Relaxed surfaces of ErFe3Co2 (P6/mmm)

Miller indices refer to the conventional cell with roughly a = 5.0 Å, c = 4.0 Å. A slab's termination, or an adsorbate's site, needn't be the most stable one. Unless it was free, the lattice is the bulk crystal's, which may come from another functional.

A (11-20) slab (8 Co, 4 Er and 12 Fe atoms, net moment 44.6 μB), relaxed in r2SCAN with the first 12 atoms held:
24
Lattice="3.9307 0 0 0 8.6864 0 0 0 24.0565" pbc="T T F"
Fe 1.965 4.343 6.407
Er 0 0 6.494
Co 0 2.951 6.592
Co 0 5.736 6.592
Fe 1.965 2.139 7.634
Fe 1.965 6.547 7.634
Fe 1.965 0 8.898
Co 0 1.448 8.898
Er 0 4.343 8.898
Co 0 7.239 8.898
Fe 1.965 2.172 10.151
Fe 1.965 6.515 10.151
Er 0 0 11.388
Co 0 2.897 11.389
Fe 1.965 4.343 11.387
Co 0 5.789 11.389
Fe 1.965 2.185 12.678
Fe 1.965 6.501 12.678
Fe 1.965 0 13.921
Co 0 1.389 13.878
Er 0 4.343 13.865
Co 0 7.298 13.878
Fe 1.965 2.165 15.056
Fe 1.965 6.521 15.056

A (11-20) slab with H2O added as an adsorbate (16 Co, 8 Er, 24 Fe, 2 H and 1 O atoms, net moment 88.8 μB), relaxed in r2SCAN with the first 24 atoms held:
51
Lattice="7.8614 0 0 0 8.6864 0 0 0 24.0565" pbc="T T F"
Fe 1.965 2.167 6.507
Fe 5.896 2.167 6.507
Fe 1.965 6.519 6.507
Fe 5.896 6.519 6.507
Fe 1.965 0 7.635
Fe 5.896 0 7.635
Co 0 1.392 7.675
Co 3.931 1.392 7.675
Er 0 4.343 7.687
Er 3.931 4.343 7.687
Co 0 7.295 7.675
Co 3.931 7.295 7.675
Fe 1.965 2.172 8.898
Fe 5.896 2.172 8.898
Fe 1.965 6.515 8.898
Fe 5.896 6.515 8.898
Er 0 0 10.151
Er 3.931 0 10.151
Co 0 2.895 10.151
Co 3.931 2.895 10.151
Fe 1.965 4.343 10.151
Fe 5.896 4.343 10.151
Co 0 5.791 10.151
Co 3.931 5.791 10.151
Fe 1.965 2.18 11.4
Fe 5.896 2.181 11.412
Fe 1.965 6.506 11.398
Fe 5.896 6.506 11.415
Co 0 1.437 12.641
Co 3.931 1.438 12.642
Er 3.94 4.34 12.642
Er 7.852 4.341 12.641
Co 3.934 7.253 12.647
Co 7.858 7.253 12.646
Fe 5.896 0.005 12.685
Fe 1.966 8.685 12.689
Fe 1.965 2.171 13.905
Fe 1.965 6.498 13.883
Fe 5.896 2.134 13.956
Fe 5.896 6.57 13.962
Co 0.005 2.985 14.928
Co 3.925 2.983 14.929
Co 0.006 5.695 14.918
Co 3.925 5.696 14.918
Er 0.085 0.021 15.107
Er 3.846 0.02 15.107
Fe 1.966 4.358 15.235
Fe 5.895 4.351 15.248
H 1.965 7.096 16.264
O 1.965 8.051 16.659
H 1.965 7.973 17.624

A (11-20) slab with NH3 added as an adsorbate (16 Co, 8 Er, 24 Fe, 3 H and 1 N atoms, net moment 89 μB), relaxed in r2SCAN with the first 24 atoms held:
52
Lattice="7.8614 0 0 0 8.6864 0 0 0 24.0565" pbc="T T F"
Fe 1.965 2.167 6.507
Fe 5.896 2.167 6.507
Fe 1.965 6.519 6.507
Fe 5.896 6.519 6.507
Fe 1.965 0 7.635
Fe 5.896 0 7.635
Co 0 1.392 7.675
Co 3.931 1.392 7.675
Er 0 4.343 7.687
Er 3.931 4.343 7.687
Co 0 7.295 7.675
Co 3.931 7.295 7.675
Fe 1.965 2.172 8.898
Fe 5.896 2.172 8.898
Fe 1.965 6.515 8.898
Fe 5.896 6.515 8.898
Er 0 0 10.151
Er 3.931 0 10.151
Co 0 2.895 10.151
Co 3.931 2.895 10.151
Fe 1.965 4.343 10.151
Fe 5.896 4.343 10.151
Co 0 5.791 10.151
Co 3.931 5.791 10.151
Fe 1.964 2.186 11.403
Fe 5.897 2.187 11.403
Fe 1.964 6.501 11.402
Fe 5.897 6.501 11.402
Co 3.931 1.438 12.637
Co 0 7.245 12.649
Co 3.931 7.247 12.637
Fe 1.957 0 12.66
Fe 5.905 0 12.659
Co 0 1.443 12.651
Er 0 4.347 12.65
Er 3.931 4.343 12.667
Fe 1.974 2.139 13.921
Fe 5.888 2.139 13.921
Fe 1.97 6.547 13.921
Fe 5.892 6.546 13.92
Co 0 2.978 14.924
Co 0 5.729 14.948
Co 3.93 2.953 14.983
Co 3.931 5.731 14.976
Er 3.934 8.681 15.027
Er 0 0.006 15.135
Fe 1.968 4.342 15.168
Fe 5.893 4.342 15.171
N 0.091 0.541 17.537
H 0.845 1.22 17.623
H 7.105 1.04 17.794
H 0.243 8.489 18.217

A (11-20) slab with NH3 added as an adsorbate (16 Co, 8 Er, 24 Fe, 3 H and 1 N atoms, net moment 88.8 μB), relaxed in r2SCAN with the first 24 atoms held:
52
Lattice="7.8614 0 0 0 8.6864 0 0 0 24.0565" pbc="T T F"
Fe 1.965 4.343 6.407
Fe 5.896 4.343 6.407
Er 0 0 6.494
Er 3.931 0 6.494
Co 0 2.951 6.592
Co 3.931 2.951 6.592
Co 0 5.736 6.592
Co 3.931 5.736 6.592
Fe 1.965 2.139 7.634
Fe 5.896 2.139 7.634
Fe 1.965 6.547 7.634
Fe 5.896 6.547 7.634
Fe 1.965 0 8.898
Fe 5.896 0 8.898
Co 0 1.448 8.898
Co 3.931 1.448 8.898
Er 0 4.343 8.898
Er 3.931 4.343 8.898
Co 0 7.239 8.898
Co 3.931 7.239 8.898
Fe 1.965 2.172 10.151
Fe 5.896 2.172 10.151
Fe 1.965 6.515 10.151
Fe 5.896 6.515 10.151
Er 0.001 0.001 11.391
Er 3.93 0.002 11.391
Co 0.003 2.896 11.386
Co 3.928 2.896 11.386
Fe 1.965 4.345 11.386
Fe 5.896 4.345 11.387
Co 3.934 5.793 11.387
Co 7.858 5.793 11.387
Fe 1.965 2.195 12.683
Fe 5.896 2.183 12.674
Fe 1.965 6.493 12.674
Fe 5.896 6.511 12.676
Fe 5.896 0.011 13.925
Co 0.022 1.395 13.878
Co 3.909 1.396 13.878
Er 0.004 4.346 13.861
Er 3.926 4.345 13.862
Co 3.941 7.299 13.886
Co 7.851 7.3 13.888
Fe 1.966 8.67 13.899
Fe 5.897 2.218 15.013
Fe 1.965 6.518 15.043
Fe 1.964 2.071 15.144
Fe 5.896 6.503 15.064
N 1.956 1.621 17.184
H 1.16 1.012 17.346
H 2.801 1.096 17.386
H 1.9 2.407 17.822

A (11-20) slab (16 Co, 8 Er and 24 Fe atoms, net moment 89 μB), relaxed in r2SCAN with the first 24 atoms held:
48
Lattice="7.8614 0 0 0 8.6864 0 0 0 24.0565" pbc="T T F"
Fe 1.965 2.167 6.507
Fe 5.896 2.167 6.507
Fe 1.965 6.519 6.507
Fe 5.896 6.519 6.507
Fe 1.965 0 7.635
Fe 5.896 0 7.635
Co 0 1.392 7.675
Co 3.931 1.392 7.675
Er 0 4.343 7.687
Er 3.931 4.343 7.687
Co 0 7.295 7.675
Co 3.931 7.295 7.675
Fe 1.965 2.172 8.898
Fe 5.896 2.172 8.898
Fe 1.965 6.515 8.898
Fe 5.896 6.515 8.898
Er 0 0 10.151
Er 3.931 0 10.151
Co 0 2.895 10.151
Co 3.931 2.895 10.151
Fe 1.965 4.343 10.151
Fe 5.896 4.343 10.151
Co 0 5.791 10.151
Co 3.931 5.791 10.151
Fe 1.966 2.187 11.4
Fe 5.896 2.187 11.4
Fe 1.965 6.499 11.402
Fe 5.897 6.498 11.402
Co 0 1.442 12.645
Co 3.931 1.436 12.644
Co 0 7.248 12.648
Co 3.931 7.25 12.644
Fe 1.962 0.001 12.657
Fe 5.899 0.001 12.661
Er 0 4.343 12.656
Er 3.931 4.344 12.662
Fe 1.971 2.136 13.917
Fe 5.89 2.135 13.919
Fe 1.968 6.549 13.919
Fe 5.893 6.552 13.92
Co 0 2.95 14.947
Co 0 5.736 14.949
Co 3.931 2.955 14.963
Co 3.931 5.731 14.962
Er 0.002 0.005 15.058
Er 3.929 8.684 15.053
Fe 1.963 4.343 15.168
Fe 5.899 4.343 15.167
